Relaxed structures from a DFT study of Ru on W's site in free-standing monolayer 2H-WS2

They can include metastable forms and reference structures, such as a clean host or a free molecule. Learned potentials proposed many of the starting structures, and made any amorphous part.

A slab (RuS72W35, charge -2, net moment 2 μB), relaxed in r2SCAN+rVV10:
108
Lattice="19.0199 0 0 -9.5099 16.4717 0 0 0 19" pbc="T T F"
S 3.157 1.816 7.948
S 6.335 1.827 7.938
S 9.501 1.83 7.939
S 12.659 1.835 7.94
S 15.81 1.858 7.936
S -1.591 4.578 7.929
S 1.573 4.567 7.935
S 4.746 4.571 7.94
S 7.916 4.578 7.94
S 11.085 4.582 7.939
S 14.251 4.594 7.938
S -3.166 7.32 7.937
S 0.001 7.317 7.939
S 3.167 7.317 7.939
S 6.336 7.325 7.94
S 9.505 7.329 7.94
S 12.676 7.329 7.939
S -4.738 10.055 7.936
S -1.573 10.059 7.936
S 1.589 10.062 7.936
S 4.755 10.07 7.938
S 7.928 10.082 7.942
S 11.096 10.075 7.939
S -6.297 12.782 7.933
S -3.144 12.796 7.934
S 0.01 12.804 7.937
S 3.169 12.81 7.94
S 6.338 12.824 7.937
S -7.803 15.497 7.885
S -4.714 15.535 7.934
S -1.573 15.548 7.936
S 1.579 15.554 7.937
S 4.723 15.551 7.916
S -0.028 1.773 7.986
S 9.519 12.839 7.952
S 7.886 15.604 7.965
W 15.743 0.05 9.5
W 1.577 2.747 9.499
W 4.747 2.738 9.5
W 7.918 2.745 9.5
W 11.079 2.75 9.5
W 14.241 2.766 9.5
W 17.373 2.766 9.5
W -3.166 5.497 9.5
W -0.007 5.486 9.5
W 3.157 5.487 9.5
W 6.332 5.493 9.5
W 9.501 5.495 9.5
W 12.668 5.503 9.5
W -4.749 8.234 9.5
W -1.581 8.235 9.5
W 1.585 8.235 9.5
W 4.751 8.238 9.5
W 7.921 8.246 9.5
W 11.093 8.246 9.5
W -6.32 10.964 9.5
W -3.153 10.971 9.5
W 0.008 10.974 9.5
W 3.169 10.98 9.5
W 6.337 10.99 9.501
W 9.516 10.998 9.5
W -7.844 13.727 9.5
W -4.719 13.704 9.5
W -1.57 13.718 9.5
W 1.584 13.725 9.501
W 4.748 13.733 9.501
W 7.893 13.765 9.501
Ru 9.641 16.059 9.5
W -6.287 16.445 9.5
W -3.152 16.461 9.5
W -0.001 16.469 9.5
W 3.16 16.462 9.501
S -0.028 1.773 11.013
S 9.519 12.839 11.049
S 7.886 15.605 11.035
S 3.157 1.816 11.052
S 6.335 1.827 11.061
S 9.501 1.831 11.062
S 12.659 1.835 11.061
S 15.811 1.858 11.064
S -1.591 4.578 11.07
S 1.573 4.567 11.064
S 4.746 4.571 11.059
S 7.916 4.578 11.06
S 11.085 4.582 11.061
S 14.252 4.594 11.062
S -3.165 7.32 11.063
S 0.001 7.317 11.061
S 3.167 7.316 11.061
S 6.336 7.325 11.061
S 9.505 7.329 11.06
S 12.676 7.329 11.062
S -4.738 10.055 11.064
S -1.573 10.059 11.065
S 1.589 10.062 11.064
S 4.755 10.069 11.062
S 7.928 10.082 11.059
S 11.096 10.075 11.061
S -6.297 12.782 11.068
S -3.144 12.796 11.066
S 0.009 12.803 11.064
S 3.169 12.81 11.061
S 6.338 12.824 11.064
S -7.803 15.497 11.115
S -4.714 15.535 11.066
S -1.573 15.548 11.065
S 1.579 15.554 11.064
S 4.724 15.551 11.085

A slab (RuS72W35, charge +2), relaxed in HSE06:
108
Lattice="18.9535 0 0 -9.4768 16.4142 0 0 0 19" pbc="T T F"
S 3.151 1.819 7.943
S 6.316 1.825 7.94
S 9.475 1.825 7.94
S 12.635 1.825 7.94
S 15.8 1.819 7.943
S -1.579 4.568 7.937
S 1.577 4.568 7.938
S 4.739 4.557 7.94
S 7.897 4.559 7.94
S 11.054 4.559 7.94
S 14.212 4.557 7.94
S -3.163 7.294 7.941
S -0.001 7.299 7.939
S 3.16 7.294 7.941
S 6.319 7.293 7.94
S 9.475 7.293 7.94
S 12.632 7.293 7.94
S -4.741 10.028 7.941
S -1.581 10.03 7.941
S 1.579 10.03 7.941
S 4.739 10.028 7.941
S 7.898 10.029 7.94
S 11.053 10.03 7.94
S -6.31 12.762 7.938
S -3.156 12.763 7.94
S -0.001 12.766 7.941
S 3.154 12.764 7.94
S 6.308 12.762 7.938
S 9.476 12.773 7.943
S -4.732 15.495 7.938
S -1.58 15.503 7.941
S 1.577 15.503 7.941
S 4.73 15.496 7.938
S -0.002 1.807 7.97
S -7.912 15.509 7.971
S 7.91 15.509 7.97
W 6.317 0.003 9.5
W 9.475 0.003 9.5
W 12.634 0.003 9.5
Ru 18.952 -0.001 9.5
W -1.574 2.75 9.5
W 1.571 2.75 9.5
W 4.734 2.733 9.5
W 7.896 2.736 9.5
W 11.055 2.736 9.5
W 14.217 2.733 9.5
W -0.001 5.476 9.5
W 3.161 5.469 9.5
W 6.317 5.47 9.5
W 9.475 5.47 9.5
W 12.634 5.47 9.5
W 15.79 5.469 9.5
W -1.582 8.206 9.5
W 1.58 8.206 9.5
W 4.74 8.204 9.5
W 7.897 8.206 9.5
W 11.054 8.206 9.5
W 14.211 8.204 9.5
W -3.161 10.941 9.5
W -0.001 10.942 9.5
W 3.159 10.941 9.5
W 6.32 10.94 9.5
W 9.475 10.946 9.5
W 12.631 10.94 9.5
W -7.882 13.676 9.5
W -4.735 13.675 9.5
W -1.58 13.679 9.5
W 1.578 13.679 9.5
W 4.732 13.675 9.5
W 7.88 13.677 9.5
W -6.31 16.4 9.5
W 6.308 16.4 9.5
S -0.002 1.807 11.029
S -7.912 15.509 11.029
S 7.91 15.509 11.03
S 3.151 1.819 11.057
S 6.316 1.825 11.06
S 9.475 1.825 11.06
S 12.635 1.825 11.06
S 15.8 1.819 11.057
S -1.579 4.568 11.062
S 1.577 4.568 11.062
S 4.738 4.557 11.06
S 7.896 4.559 11.06
S 11.054 4.559 11.06
S 14.212 4.557 11.06
S -3.162 7.294 11.059
S -0.001 7.299 11.06
S 3.16 7.294 11.059
S 6.319 7.293 11.06
S 9.475 7.293 11.06
S 12.632 7.293 11.06
S -4.741 10.028 11.059
S -1.581 10.03 11.059
S 1.579 10.03 11.059
S 4.738 10.028 11.059
S 7.898 10.029 11.06
S 11.053 10.029 11.06
S -6.31 12.762 11.063
S -3.156 12.763 11.061
S -0.001 12.766 11.059
S 3.154 12.763 11.061
S 6.308 12.762 11.062
S 9.476 12.773 11.058
S -4.732 15.495 11.062
S -1.58 15.503 11.059
S 1.577 15.503 11.059
S 4.73 15.496 11.062

A slab (RuS72W35, charge +1, net moment 1 μB), relaxed in HSE06:
108
Lattice="18.9535 0 0 -9.4768 16.4142 0 0 0 19" pbc="T T F"
S 3.192 1.843 7.937
S 6.336 1.829 7.941
S 9.484 1.826 7.942
S 12.639 1.821 7.941
S 15.807 1.809 7.946
S -1.569 4.546 7.94
S 1.585 4.566 7.93
S 4.752 4.572 7.94
S 7.907 4.565 7.942
S 11.062 4.561 7.942
S 14.22 4.552 7.943
S -3.16 7.288 7.944
S -0.002 7.29 7.943
S 3.16 7.294 7.941
S 6.323 7.3 7.941
S 9.481 7.3 7.942
S 12.637 7.296 7.942
S -4.745 10.034 7.944
S -1.586 10.027 7.942
S 1.571 10.025 7.942
S 4.73 10.024 7.942
S 7.897 10.034 7.941
S 11.052 10.039 7.943
S 6.289 12.748 7.94
S -6.324 12.782 7.941
S -3.164 12.767 7.944
S -0.01 12.763 7.943
S 3.14 12.756 7.94
S 9.471 12.784 7.946
S -4.73 15.503 7.931
S -1.58 15.504 7.942
S 1.569 15.498 7.942
S 4.708 15.486 7.94
S 7.838 15.468 7.936
S 0.027 1.76 7.995
S -7.938 15.557 7.995
W 3.207 0.033 9.5
W 6.321 0.003 9.501
W 9.474 0.001 9.501
W -1.56 2.728 9.5
W 4.762 2.749 9.5
W 7.91 2.741 9.501
W 11.063 2.736 9.501
W 14.222 2.725 9.501
W 1.632 2.761 9.499
W -3.153 5.46 9.5
W 0.005 5.463 9.5
W 3.163 5.472 9.5
W 6.329 5.479 9.501
W 9.484 5.475 9.501
W 12.641 5.471 9.501
W -1.583 8.202 9.501
W 1.578 8.202 9.501
W 4.738 8.204 9.501
W 7.901 8.212 9.501
W 11.058 8.212 9.501
W 14.213 8.206 9.501
W -3.164 10.942 9.501
W -0.008 10.938 9.501
W 3.149 10.935 9.501
W 6.31 10.932 9.501
W -6.325 10.954 9.501
W 9.471 10.954 9.501
W -7.895 13.699 9.5
W -4.743 13.687 9.501
W -1.585 13.68 9.501
W 1.568 13.674 9.502
W 4.713 13.664 9.501
W 7.855 13.673 9.5
Ru 9.339 16.334 9.5
W 3.146 16.412 9.501
W 6.293 16.38 9.5
S 0.027 1.761 11.005
S -7.938 15.557 11.005
S 3.191 1.843 11.063
S 6.335 1.829 11.06
S 9.484 1.826 11.061
S 12.639 1.822 11.061
S 15.808 1.809 11.054
S -1.569 4.546 11.06
S 1.585 4.566 11.069
S 4.752 4.572 11.06
S 7.907 4.565 11.06
S 11.063 4.561 11.06
S 14.221 4.552 11.058
S -3.16 7.288 11.058
S -0.002 7.29 11.058
S 3.16 7.293 11.06
S 6.323 7.3 11.06
S 9.481 7.3 11.06
S 12.637 7.296 11.06
S -4.745 10.034 11.058
S -1.586 10.027 11.06
S 1.571 10.024 11.06
S 4.73 10.023 11.06
S 7.897 10.035 11.061
S 11.052 10.039 11.058
S 6.29 12.748 11.062
S -6.325 12.783 11.06
S -3.165 12.768 11.059
S -0.01 12.763 11.061
S 3.14 12.756 11.063
S 9.471 12.785 11.054
S -4.731 15.504 11.07
S -1.581 15.504 11.061
S 1.569 15.499 11.061
S 4.709 15.487 11.062
S 7.839 15.468 11.064

A slab (RuS72W35, charge +1, net moment 1 μB), relaxed in HSE06:
108
Lattice="18.9535 0 0 -9.4768 16.4142 0 0 0 19" pbc="T T F"
S 3.145 1.811 7.949
S 6.312 1.823 7.943
S 9.467 1.828 7.942
S 12.615 1.831 7.94
S 15.76 1.845 7.937
S 1.567 4.547 7.943
S -1.586 4.567 7.932
S 4.731 4.553 7.945
S 7.889 4.562 7.943
S 11.044 4.567 7.942
S 14.2 4.574 7.941
S -3.161 7.295 7.942
S 0 7.291 7.944
S 3.157 7.289 7.945
S 6.314 7.297 7.943
S 9.47 7.301 7.942
S 12.628 7.302 7.941
S -4.732 10.025 7.941
S -1.573 10.025 7.942
S 1.584 10.027 7.942
S 4.743 10.034 7.943
S 7.899 10.04 7.943
S 11.055 10.036 7.941
S -6.291 12.75 7.94
S -3.142 12.757 7.94
S 0.007 12.764 7.942
S 3.162 12.768 7.942
S 6.322 12.784 7.939
S 9.481 12.786 7.945
S -7.839 15.47 7.938
S -4.71 15.488 7.941
S -1.572 15.5 7.942
S 1.578 15.505 7.941
S 4.728 15.505 7.929
S -0.029 1.762 7.996
S 7.937 15.56 7.993
W 6.329 0 9.502
W 9.477 0.003 9.501
W 12.63 0.005 9.499
W 15.744 0.035 9.499
W 1.558 2.729 9.502
W 4.73 2.727 9.503
W 7.889 2.738 9.502
W 11.042 2.742 9.501
W 14.189 2.75 9.5
W 17.318 2.762 9.501
W -0.007 5.464 9.502
W 3.151 5.461 9.503
W 6.31 5.472 9.503
W 9.467 5.477 9.501
W 12.623 5.481 9.501
W 15.788 5.473 9.501
W -1.58 8.203 9.501
W 1.58 8.204 9.502
W 4.738 8.207 9.502
W 7.893 8.213 9.501
W 11.05 8.214 9.501
W 14.213 8.205 9.501
W -6.312 10.934 9.5
W -3.151 10.937 9.501
W 0.006 10.939 9.501
W 3.162 10.944 9.5
W 6.323 10.955 9.5
W 9.48 10.955 9.5
W -7.857 13.675 9.5
W -4.715 13.666 9.501
W -1.57 13.675 9.501
W 1.583 13.681 9.5
W 4.741 13.689 9.499
W 7.892 13.702 9.499
Ru -9.342 16.335 9.5
W -6.293 16.382 9.502
S -0.03 1.76 11.006
S 7.936 15.559 11.006
S 3.144 1.81 11.056
S 6.313 1.823 11.062
S 9.468 1.827 11.061
S 12.616 1.83 11.06
S 15.759 1.843 11.063
S 1.566 4.547 11.062
S -1.587 4.566 11.071
S 4.731 4.554 11.06
S 7.89 4.563 11.061
S 11.045 4.566 11.06
S 14.199 4.573 11.06
S -3.162 7.295 11.06
S 0 7.291 11.059
S 3.158 7.29 11.059
S 6.315 7.298 11.061
S 9.47 7.301 11.06
S 12.628 7.302 11.06
S -4.732 10.025 11.06
S -1.573 10.026 11.06
S 1.584 10.029 11.06
S 4.743 10.036 11.058
S 7.899 10.041 11.057
S 11.054 10.036 11.06
S -6.292 12.75 11.061
S -3.142 12.757 11.063
S 0.008 12.764 11.06
S 3.163 12.769 11.057
S 6.322 12.785 11.059
S 9.48 12.786 11.054
S -7.841 15.47 11.064
S -4.71 15.488 11.063
S -1.57 15.5 11.061
S 1.579 15.505 11.059
S 4.728 15.505 11.069

A slab (RuS72W35), relaxed in HSE06:
108
Lattice="18.9535 0 0 -9.4768 16.4142 0 0 0 19" pbc="T T F"
S 6.359 1.834 7.941
S 9.495 1.827 7.941
S 12.645 1.819 7.941
S 15.816 1.799 7.949
S 3.243 1.872 7.925
S -1.555 4.524 7.943
S 14.23 4.547 7.945
S 1.598 4.556 7.925
S 4.768 4.589 7.941
S 7.92 4.573 7.941
S 11.073 4.564 7.943
S -3.155 7.282 7.945
S 0.001 7.279 7.946
S 3.161 7.293 7.94
S 6.33 7.309 7.941
S 9.489 7.307 7.942
S 12.643 7.299 7.942
S -4.748 10.041 7.945
S -1.59 10.025 7.942
S 1.565 10.019 7.941
S 4.723 10.02 7.94
S 7.898 10.041 7.94
S 11.053 10.05 7.945
S 3.128 12.749 7.937
S 6.272 12.736 7.939
S -6.336 12.805 7.943
S -3.173 12.775 7.946
S -0.017 12.76 7.942
S 9.467 12.797 7.949
S 7.779 15.434 7.906
S -4.732 15.52 7.925
S -1.58 15.505 7.94
S 1.562 15.494 7.94
S 4.689 15.478 7.939
S 0.062 1.706 8.026
S -7.968 15.614 8.026
W 6.326 0.003 9.5
W 9.474 0.001 9.5
W 3.236 0.095 9.5
W -1.541 2.705 9.5
W 7.927 2.748 9.5
W 11.073 2.737 9.5
W 14.229 2.718 9.5
W 1.7 2.755 9.5
W 4.792 2.767 9.5
W -3.141 5.45 9.5
W 0.015 5.448 9.5
W 3.166 5.477 9.5
W 6.343 5.491 9.5
W 9.495 5.482 9.5
W 12.651 5.472 9.5
W -4.736 8.208 9.5
W -1.58 8.198 9.5
W 1.579 8.197 9.5
W 4.738 8.204 9.5
W 7.907 8.221 9.5
W 11.065 8.219 9.5
W -3.167 10.946 9.5
W -0.013 10.935 9.5
W 3.141 10.931 9.5
W 6.301 10.926 9.5
W -6.327 10.969 9.5
W 9.469 10.963 9.5
W -7.904 13.726 9.5
W -4.751 13.703 9.5
W -1.588 13.683 9.5
W 1.56 13.669 9.5
W 4.697 13.655 9.5
W 7.832 13.668 9.5
Ru 9.225 16.269 9.5
W 3.136 16.408 9.5
W 6.276 16.362 9.5
S 0.062 1.706 10.974
S -7.968 15.614 10.974
S 6.359 1.834 11.059
S 9.495 1.827 11.059
S 12.645 1.819 11.06
S 15.816 1.799 11.051
S 3.243 1.872 11.075
S -1.555 4.524 11.057
S 14.23 4.547 11.055
S 1.598 4.556 11.075
S 4.768 4.589 11.059
S 7.92 4.573 11.059
S 11.073 4.564 11.058
S -3.155 7.282 11.055
S 0.001 7.279 11.054
S 3.161 7.293 11.06
S 6.33 7.309 11.059
S 9.489 7.307 11.058
S 12.643 7.299 11.058
S -4.748 10.041 11.055
S -1.59 10.025 11.058
S 1.565 10.019 11.059
S 4.723 10.02 11.06
S 7.898 10.041 11.06
S 11.053 10.05 11.055
S 3.128 12.749 11.063
S 6.272 12.736 11.061
S -6.336 12.805 11.057
S -3.173 12.775 11.054
S -0.017 12.76 11.059
S 9.467 12.797 11.051
S 7.779 15.434 11.094
S -4.733 15.52 11.075
S -1.58 15.505 11.06
S 1.562 15.494 11.06
S 4.689 15.478 11.061

A slab (RuS72W35, charge +2), relaxed in rev-vdW-DF2:
108
Lattice="19.0394 0 0 -9.5197 16.4886 0 0 0 19" pbc="T T F"
S 3.169 1.83 7.925
S 6.347 1.835 7.922
S 9.52 1.835 7.922
S 12.692 1.835 7.922
S 15.869 1.83 7.925
S -1.586 4.587 7.922
S 1.585 4.587 7.921
S 4.763 4.58 7.922
S 7.934 4.581 7.922
S 11.105 4.581 7.922
S 14.276 4.579 7.922
S -3.176 7.327 7.924
S 0 7.331 7.923
S 3.176 7.327 7.924
S 6.349 7.327 7.921
S 9.519 7.327 7.922
S 12.69 7.327 7.922
S -4.762 10.075 7.923
S -1.587 10.076 7.924
S 1.588 10.076 7.924
S 4.762 10.075 7.924
S 7.935 10.074 7.922
S 11.104 10.074 7.921
S -6.34 12.822 7.92
S -3.171 12.823 7.922
S 0 12.826 7.924
S 3.171 12.823 7.923
S 6.339 12.822 7.921
S 9.519 12.829 7.924
S -4.754 15.568 7.92
S -1.586 15.576 7.924
S 1.587 15.576 7.924
S 4.754 15.568 7.921
S -0.001 1.82 7.951
S -7.945 15.579 7.951
S 7.943 15.58 7.952
Ru -0.001 0.001 9.501
W 6.346 0.006 9.5
W 9.52 0.005 9.5
W 12.694 0.006 9.5
W 4.759 2.748 9.5
W 11.106 2.75 9.5
W 14.28 2.748 9.501
W -1.585 2.76 9.501
W 1.584 2.76 9.501
W 7.934 2.75 9.5
W 0 5.499 9.501
W 3.178 5.493 9.5
W 6.348 5.496 9.499
W 9.52 5.496 9.499
W 12.691 5.496 9.5
W 15.861 5.493 9.5
W -1.588 8.243 9.5
W 1.588 8.243 9.5
W 4.764 8.242 9.5
W 7.934 8.243 9.499
W 11.105 8.243 9.499
W 14.275 8.242 9.499
W -3.175 10.991 9.499
W 0 10.992 9.5
W 3.175 10.992 9.5
W 6.351 10.991 9.5
W 9.519 10.994 9.499
W 12.688 10.99 9.499
W -7.922 13.737 9.499
W -4.757 13.739 9.499
W -1.587 13.743 9.5
W 1.587 13.743 9.5
W 4.757 13.739 9.5
W 7.921 13.737 9.501
W -6.337 16.481 9.5
W 6.336 16.481 9.501
S -7.943 15.578 11.049
S -0.001 1.819 11.051
S 3.17 1.83 11.076
S 6.348 1.835 11.077
S 9.52 1.835 11.078
S 12.692 1.835 11.078
S 15.869 1.83 11.077
S -1.586 4.587 11.08
S 1.585 4.587 11.08
S 4.763 4.58 11.078
S 7.934 4.581 11.077
S 11.105 4.581 11.077
S 14.276 4.58 11.078
S -3.176 7.327 11.076
S 0 7.331 11.078
S 3.176 7.327 11.076
S 6.349 7.327 11.077
S 9.52 7.327 11.077
S 12.69 7.327 11.077
S -4.762 10.075 11.075
S -1.588 10.076 11.076
S 1.587 10.076 11.076
S 4.762 10.075 11.076
S 7.935 10.074 11.077
S 11.104 10.074 11.077
S -6.34 12.822 11.078
S -3.171 12.823 11.076
S 0 12.826 11.076
S 3.171 12.823 11.078
S 6.34 12.822 11.08
S 9.52 12.828 11.076
S -4.754 15.568 11.079
S -1.586 15.576 11.076
S 1.586 15.576 11.076
S 4.754 15.568 11.08
S 7.944 15.579 11.05

A slab (RuS162W80, charge +2), relaxed in r2SCAN+rVV10:
243
Lattice="28.5298 0 0 -14.2649 24.7075 0 0 0 19" pbc="T T F"
S 3.165 1.828 7.94
S 6.341 1.834 7.936
S 9.512 1.832 7.937
S 12.681 1.833 7.936
S 15.849 1.833 7.936
S 19.018 1.834 7.936
S 22.189 1.833 7.937
S 25.364 1.827 7.94
S -1.584 4.584 7.935
S 1.583 4.584 7.935
S 4.758 4.575 7.936
S 7.928 4.577 7.936
S 11.097 4.577 7.936
S 14.265 4.577 7.936
S 17.433 4.577 7.936
S 20.602 4.577 7.936
S 23.771 4.575 7.937
S -3.173 7.32 7.937
S 0 7.325 7.937
S 3.173 7.32 7.937
S 6.344 7.321 7.936
S 9.512 7.321 7.936
S 12.681 7.321 7.936
S 15.849 7.321 7.936
S 19.018 7.321 7.936
S 22.186 7.32 7.936
S -4.757 10.065 7.937
S -1.586 10.065 7.937
S 1.587 10.066 7.937
S 4.757 10.065 7.937
S 7.927 10.065 7.936
S 11.096 10.065 7.936
S 14.265 10.065 7.936
S 17.434 10.065 7.936
S 20.603 10.065 7.936
S -6.342 12.81 7.937
S -3.171 12.81 7.937
S 0 12.81 7.937
S 3.171 12.81 7.937
S 6.342 12.81 7.937
S 9.512 12.81 7.936
S 12.681 12.809 7.936
S 15.849 12.809 7.936
S 19.018 12.81 7.936
S -7.927 15.555 7.937
S -4.756 15.556 7.937
S -1.586 15.556 7.937
S 1.586 15.556 7.937
S 4.756 15.556 7.937
S 7.927 15.555 7.937
S 11.096 15.554 7.937
S 14.265 15.553 7.936
S 17.434 15.554 7.937
S -9.512 18.299 7.936
S -6.341 18.301 7.937
S -3.171 18.302 7.937
S 0 18.303 7.937
S 3.171 18.302 7.937
S 6.341 18.301 7.937
S 9.512 18.3 7.937
S 12.682 18.3 7.936
S 15.847 18.299 7.936
S -11.087 21.044 7.933
S -7.921 21.045 7.936
S -4.755 21.048 7.937
S -1.585 21.049 7.937
S 1.585 21.049 7.937
S 4.755 21.049 7.937
S 7.921 21.045 7.937
S 11.086 21.044 7.934
S 14.264 21.053 7.938
S -9.503 23.787 7.933
S -6.338 23.795 7.937
S -3.169 23.795 7.937
S 0 23.795 7.937
S 3.169 23.795 7.937
S 6.339 23.795 7.938
S 9.502 23.787 7.934
S -0.001 1.819 7.966
S -12.691 23.798 7.966
S 12.689 23.799 7.967
Ru -0.001 0.001 9.501
W 6.341 0.005 9.5
W 9.511 0.003 9.5
W 12.68 0.003 9.5
W 15.85 0.003 9.5
W 19.019 0.005 9.5
W 22.19 0.005 9.5
W 4.753 2.745 9.5
W 7.926 2.747 9.5
W 11.096 2.748 9.5
W 14.265 2.748 9.5
W 17.434 2.748 9.5
W 20.604 2.747 9.5
W 23.776 2.744 9.501
W -1.582 2.761 9.501
W 1.582 2.762 9.501
W 0 5.495 9.501
W 3.174 5.488 9.5
W 6.342 5.491 9.499
W 9.512 5.492 9.5
W 12.681 5.492 9.5
W 15.849 5.492 9.5
W 19.018 5.492 9.5
W 22.187 5.491 9.5
W 25.355 5.489 9.5
W -1.587 8.235 9.5
W 1.587 8.235 9.5
W 4.759 8.234 9.5
W 7.928 8.235 9.5
W 11.096 8.236 9.5
W 14.265 8.236 9.5
W 17.433 8.236 9.5
W 20.602 8.235 9.5
W 23.77 8.234 9.5
W -3.172 10.98 9.5
W 0 10.979 9.5
W 3.172 10.98 9.5
W 6.343 10.98 9.5
W 9.512 10.98 9.5
W 12.681 10.98 9.5
W 15.849 10.98 9.5
W 19.018 10.98 9.5
W 22.187 10.98 9.5
W -4.757 13.725 9.5
W -1.586 13.725 9.5
W 1.586 13.725 9.5
W 4.757 13.725 9.5
W 7.927 13.725 9.5
W 11.097 13.724 9.5
W 14.265 13.724 9.5
W 17.433 13.724 9.5
W 20.603 13.725 9.5
W -9.512 16.47 9.5
W -6.342 16.471 9.5
W -3.171 16.472 9.5
W 0 16.472 9.5
W 3.171 16.472 9.5
W 6.342 16.471 9.5
W 9.512 16.47 9.5
W 12.681 16.47 9.499
W 15.848 16.47 9.499
W -7.927 19.216 9.499
W -4.757 19.218 9.5
W -1.586 19.218 9.5
W 1.586 19.218 9.5
W 4.757 19.218 9.5
W 7.927 19.216 9.5
W 11.098 19.215 9.5
W 14.265 19.219 9.499
W 17.431 19.214 9.499
W -12.664 21.957 9.499
W -9.506 21.96 9.499
W -6.34 21.964 9.5
W -3.17 21.965 9.5
W 0 21.965 9.5
W 3.17 21.965 9.5
W 6.34 21.964 9.5
W 9.505 21.96 9.5
W 12.664 21.957 9.501
W -11.082 24.697 9.5
W 11.081 24.697 9.501
S -0.001 1.819 11.036
S -12.689 23.797 11.034
S 12.69 23.798 11.036
S 3.165 1.827 11.061
S 6.342 1.834 11.063
S 9.512 1.832 11.063
S 12.681 1.833 11.063
S 15.849 1.833 11.063
S 19.018 1.834 11.064
S 22.188 1.834 11.064
S 25.364 1.827 11.062
S -1.584 4.585 11.067
S 1.584 4.584 11.066
S 4.759 4.575 11.063
S 7.928 4.577 11.063
S 11.097 4.577 11.063
S 14.265 4.577 11.063
S 17.433 4.577 11.063
S 20.602 4.577 11.063
S 23.771 4.575 11.064
S -3.174 7.321 11.063
S 0 7.325 11.064
S 3.173 7.32 11.063
S 6.344 7.32 11.064
S 9.512 7.321 11.063
S 12.681 7.321 11.063
S 15.849 7.321 11.063
S 19.018 7.321 11.063
S 22.186 7.321 11.064
S -4.757 10.065 11.063
S -1.587 10.066 11.063
S 1.586 10.066 11.063
S 4.757 10.065 11.063
S 7.927 10.065 11.063
S 11.096 10.065 11.063
S 14.265 10.065 11.063
S 17.434 10.065 11.063
S 20.603 10.065 11.063
S -6.342 12.81 11.063
S -3.171 12.81 11.062
S 0 12.81 11.062
S 3.171 12.81 11.062
S 6.342 12.81 11.063
S 9.512 12.81 11.063
S 12.681 12.809 11.063
S 15.849 12.809 11.063
S 19.018 12.81 11.063
S -7.927 15.555 11.063
S -4.756 15.556 11.062
S -1.586 15.556 11.062
S 1.586 15.556 11.062
S 4.756 15.556 11.062
S 7.927 15.555 11.063
S 11.096 15.554 11.063
S 14.265 15.553 11.063
S 17.434 15.554 11.063
S -9.512 18.299 11.062
S -6.341 18.301 11.062
S -3.171 18.302 11.062
S 0 18.303 11.062
S 3.171 18.302 11.062
S 6.341 18.301 11.062
S 9.512 18.299 11.063
S 12.682 18.299 11.063
S 15.848 18.299 11.063
S -11.087 21.043 11.065
S -7.921 21.045 11.063
S -4.755 21.048 11.062
S -1.585 21.049 11.062
S 1.585 21.049 11.062
S 4.755 21.049 11.063
S 7.921 21.045 11.064
S 11.086 21.043 11.066
S 14.265 21.053 11.061
S -9.502 23.787 11.066
S -6.339 23.795 11.062
S -3.169 23.795 11.063
S 0 23.795 11.063
S 3.169 23.795 11.063
S 6.339 23.795 11.063
S 9.502 23.787 11.067

A slab (RuS72W35, charge +1, net moment 1 μB), relaxed in rev-vdW-DF2:
108
Lattice="19.0394 0 0 -9.5197 16.4886 0 0 0 19" pbc="T T F"
S 6.363 1.838 7.922
S 9.527 1.834 7.924
S 12.695 1.83 7.924
S 15.876 1.82 7.93
S 3.206 1.851 7.918
S -1.577 4.567 7.924
S 1.59 4.585 7.913
S 4.773 4.592 7.922
S 7.942 4.585 7.923
S 11.112 4.582 7.924
S 14.284 4.573 7.926
S -3.174 7.321 7.926
S -0.001 7.323 7.926
S 3.174 7.326 7.924
S 6.352 7.333 7.923
S 9.524 7.332 7.924
S 12.694 7.328 7.924
S -4.766 10.079 7.926
S -1.592 10.073 7.924
S 1.58 10.071 7.925
S 4.753 10.07 7.924
S 7.933 10.079 7.923
S 11.102 10.083 7.925
S -6.353 12.84 7.924
S -3.178 12.826 7.926
S -0.008 12.822 7.925
S 3.158 12.816 7.923
S 6.322 12.809 7.923
S 9.514 12.84 7.929
S 7.881 15.543 7.919
S -4.754 15.574 7.912
S -1.588 15.575 7.924
S 1.578 15.57 7.925
S 4.735 15.559 7.924
S 0.026 1.778 7.973
S -7.968 15.623 7.974
W 3.221 0.035 9.5
W 6.347 0.003 9.5
W 9.518 0.002 9.501
W 12.682 0 9.502
W -1.571 2.74 9.501
W 11.112 2.749 9.501
W 14.285 2.739 9.501
W 1.641 2.772 9.5
W 4.782 2.761 9.5
W 7.945 2.753 9.5
W 0.006 5.488 9.5
W 3.177 5.495 9.5
W 6.357 5.504 9.5
W 9.526 5.5 9.5
W 12.697 5.496 9.5
W 15.871 5.485 9.501
W -1.589 8.24 9.5
W 1.586 8.239 9.5
W 4.761 8.241 9.5
W 7.937 8.249 9.5
W 11.108 8.248 9.5
W 14.277 8.243 9.5
W -3.178 10.992 9.5
W -0.007 10.989 9.5
W 3.166 10.986 9.501
W 6.341 10.983 9.501
W 9.514 11.001 9.501
W 12.685 11.002 9.5
W -4.764 13.749 9.5
W -1.591 13.743 9.5
W 1.578 13.737 9.501
W 4.739 13.729 9.502
W 7.898 13.735 9.501
W -7.932 13.758 9.501
Ru 9.391 16.415 9.501
W 6.324 16.461 9.502
S 0.027 1.778 11.029
S -7.966 15.622 11.028
S 6.363 1.838 11.077
S 9.526 1.835 11.077
S 12.695 1.831 11.079
S 15.876 1.82 11.074
S 3.206 1.851 11.082
S -1.577 4.568 11.077
S 1.591 4.585 11.088
S 4.773 4.592 11.077
S 7.942 4.585 11.076
S 11.111 4.582 11.077
S 14.283 4.574 11.076
S -3.174 7.322 11.075
S -0.001 7.324 11.075
S 3.174 7.326 11.076
S 6.352 7.333 11.077
S 9.524 7.332 11.076
S 12.694 7.329 11.077
S -4.766 10.079 11.074
S -1.593 10.073 11.076
S 1.58 10.07 11.076
S 4.753 10.07 11.077
S 7.933 10.079 11.078
S 11.103 10.083 11.075
S -6.352 12.839 11.077
S -3.178 12.826 11.075
S -0.009 12.821 11.077
S 3.157 12.815 11.08
S 6.322 12.809 11.08
S 9.515 12.839 11.073
S 7.881 15.542 11.085
S -4.754 15.574 11.088
S -1.589 15.575 11.077
S 1.577 15.57 11.078
S 4.734 15.559 11.08
